Relaxed surfaces of NiF2 (Pbcn)

Miller indices refer to the conventional cell with roughly a = 4.6 Å, b = 5.5 Å, c = 5.0 Å. A slab's termination, or an adsorbate's site, needn't be the most stable one. Unless it was free, the lattice is the bulk crystal's, which may come from another functional.

A (110) slab (24 F and 12 Ni atoms), relaxed in r2SCAN+rVV10:
36
Lattice="5.091 0 0 0 7.1898 0 0 0 23.485" pbc="T T F"
F 0.319 0.151 7.037
F 2.224 3.746 7.038
F 2.965 1.146 7.751
Ni 3.768 2.953 7.812
F 4.669 4.741 7.751
Ni 3.867 6.548 7.811
F 0.39 2.407 8.613
F 2.154 6.001 8.612
Ni 1.258 0.616 8.686
Ni 1.285 4.211 8.686
F 2.947 3.43 9.531
F 4.688 7.024 9.53
F 2.139 0.92 10.469
F 0.406 4.515 10.469
Ni 3.809 0.149 11.268
F 4.677 1.955 11.316
Ni 3.827 3.744 11.268
F 2.959 5.55 11.316
Ni 1.282 1.399 12.217
F 2.132 3.187 12.169
Ni 1.264 4.994 12.217
F 0.414 6.782 12.169
F 2.952 0.628 13.016
F 4.685 4.222 13.016
F 0.403 1.713 13.955
F 2.144 5.308 13.954
Ni 3.833 0.932 14.799
Ni 3.806 4.526 14.799
F 2.937 2.736 14.873
F 4.701 6.331 14.872
F 2.126 0.401 15.734
Ni 1.224 2.19 15.674
F 0.422 3.996 15.734
Ni 1.323 5.784 15.673
F 4.772 1.396 16.448
F 2.867 4.992 16.447

A (111) slab (32 F and 16 Ni atoms), relaxed in r2SCAN+rVV10:
48
Lattice="6.7971 0 0 2.984 6.5413 0 0 0 25.1647" pbc="T T F"
F 3.017 5.968 7.064
F 7.096 5.654 7.422
F 5.002 3.795 7.57
Ni 5.44 0.375 7.982
F 2.067 3.385 8.011
Ni 6.865 3.835 7.963
F 6.846 1.814 8.225
Ni 3.558 4.734 8.46
Ni 1.977 1.498 8.604
F 3.96 1.434 8.843
F 4.86 6.168 9.133
F 8.983 5.828 9.535
F 6.783 4.128 9.905
F 4.088 3.884 10.245
F 1.963 2.068 10.479
Ni 3.95 2 10.799
Ni 5.415 5.267 10.83
F 5.92 1.693 10.982
F 3.867 0.045 11.234
Ni 8.826 6.276 11.44
Ni 7.318 3.021 11.461
F 4 6.246 11.804
F 8.678 4.387 12.011
F 5.967 4.152 12.414
F 3.814 2.389 12.751
F 1.103 2.154 13.154
F 5.781 0.296 13.361
Ni 0.955 0.265 13.725
Ni 2.463 3.52 13.704
F 5.914 6.496 13.93
F 3.861 4.849 14.183
Ni 4.366 1.275 14.335
Ni 5.831 4.541 14.365
F 7.818 4.473 14.686
F 5.693 2.657 14.92
F 2.998 2.414 15.26
F 0.798 0.713 15.63
F 4.921 0.373 16.032
F 5.822 5.107 16.322
Ni 7.804 5.043 16.561
Ni 6.223 1.807 16.705
F 2.935 4.727 16.94
Ni 2.916 2.707 17.202
F 7.714 3.156 17.154
Ni 4.342 6.166 17.183
F 4.78 2.746 17.595
F 2.685 0.887 17.742
F 6.764 0.574 18.101

A (221) slab (56 F and 28 Ni atoms), relaxed in r2SCAN+rVV10:
84
Lattice="7.1898 0 0 -2.8211 10.7701 0 0 0 26.5545" pbc="T T F"
F 6.601 1.198 7.086
F 3.971 0.802 7.988
F 5.274 3.399 8.031
F 0.149 9.013 8.099
Ni -0.642 10.721 8.349
Ni 2.948 10.751 8.302
F 1.66 1.875 8.405
Ni -0.213 2.603 8.373
Ni 3.515 2.744 8.424
F 2.698 4.449 8.471
F -2.441 9.919 8.573
F 3.813 7.177 8.689
F 1.112 6.668 9.574
F 2.4 9.397 9.606
F 6.247 1.297 9.679
F 0.145 4.041 9.693
Ni 2.962 5.846 9.8
Ni -0.641 5.85 9.955
Ni 4.203 8.548 9.988
Ni 0.616 8.591 9.954
F -1.177 7.723 10.201
F -0.163 10.453 10.23
F 3.746 2.368 10.337
F 4.8 5.063 10.264
F 1.177 1.866 11.335
F 2.413 4.544 11.284
F 3.399 7.218 11.263
F 4.504 9.955 11.409
Ni 2.963 1.048 11.61
Ni 6.561 1.026 11.601
Ni 0.643 3.765 11.651
Ni 4.22 3.781 11.677
F -0.125 5.608 11.831
F 4.771 0.256 11.945
F 6.017 2.942 11.884
F 0.923 8.349 11.936
F 3.433 2.444 12.955
F 4.525 5.174 13.043
F -1.636 7.832 12.998
F -0.409 10.514 13.008
Ni 0.154 7.018 13.213
Ni 3.736 7.008 13.198
Ni 1.394 9.71 13.342
Ni -2.189 9.719 13.356
F -0.156 0.784 13.512
F 1.957 6.213 13.546
F 0.935 3.513 13.599
F 3.183 8.895 13.557
F -0.403 5.702 14.609
F 0.625 8.378 14.619
F 4.493 0.349 14.723
F 5.541 3.015 14.67
Ni 0.149 2.176 14.877
Ni 3.726 2.193 14.904
Ni 1.406 4.91 14.945
Ni 4.998 4.931 14.954
F 4.234 6.773 15.146
F 3.192 4.091 15.22
F 1.956 1.413 15.27
F -1.852 9.509 15.291
F 0.623 3.589 16.218
F 6.759 0.894 16.29
F 1.711 6.274 16.325
F 2.725 9.005 16.354
Ni 5.01 0.107 16.599
Ni 0.931 8.137 16.601
Ni 4.534 8.18 16.567
Ni 1.407 0.112 16.754
F 4.224 1.916 16.861
F 5.312 4.661 16.875
F -0.852 7.331 16.948
F 0.436 10.059 16.98
F -2.265 9.55 17.866
F 3.988 6.808 17.981
F 1.671 1.509 18.083
Ni 0.854 3.214 18.13
F 2.709 4.083 18.149
Ni 4.582 3.354 18.181
Ni 2.19 6.006 18.205
Ni -1.4 5.976 18.252
F 6.284 2.558 18.524
F 1.399 7.715 18.456
F 0.397 5.155 18.567
F 4.957 4.759 19.468

A (001) slab (24 F and 12 Ni atoms), relaxed in r2SCAN+rVV10:
36
Lattice="4.5036 0 0 0 5.6045 0 0 0 28.4255" pbc="T T F"
F 3.235 0.432 7.047
F 3.514 3.234 7.046
Ni 2.366 1.924 7.866
Ni 4.382 4.725 7.866
F 0.983 0.667 8.616
F 1.263 3.469 8.617
F 3.317 2.132 9.585
F 3.434 4.934 9.586
Ni 0.015 0.796 10.387
Ni 2.233 3.598 10.388
F 1.178 2.14 11.25
F 1.071 4.943 11.249
F 3.449 0.656 12.084
F 3.305 3.459 12.084
Ni 2.254 1.988 12.94
Ni 4.501 4.79 12.94
F 1.072 0.647 13.799
F 1.179 3.449 13.799
F 3.324 2.155 14.626
F 3.431 4.958 14.627
Ni 0.003 0.815 15.485
Ni 2.25 3.617 15.486
F 1.199 2.146 16.342
F 1.055 4.948 16.341
F 3.432 0.662 17.176
F 3.326 3.464 17.176
Ni 2.271 2.006 18.038
Ni 4.488 4.808 18.038
F 1.07 0.67 18.839
F 1.187 3.473 18.84
F 3.24 2.136 19.808
F 3.521 4.938 19.81
Ni 0.121 0.88 20.56
Ni 2.138 3.681 20.56
F 0.99 2.371 21.379
F 1.269 5.173 21.378
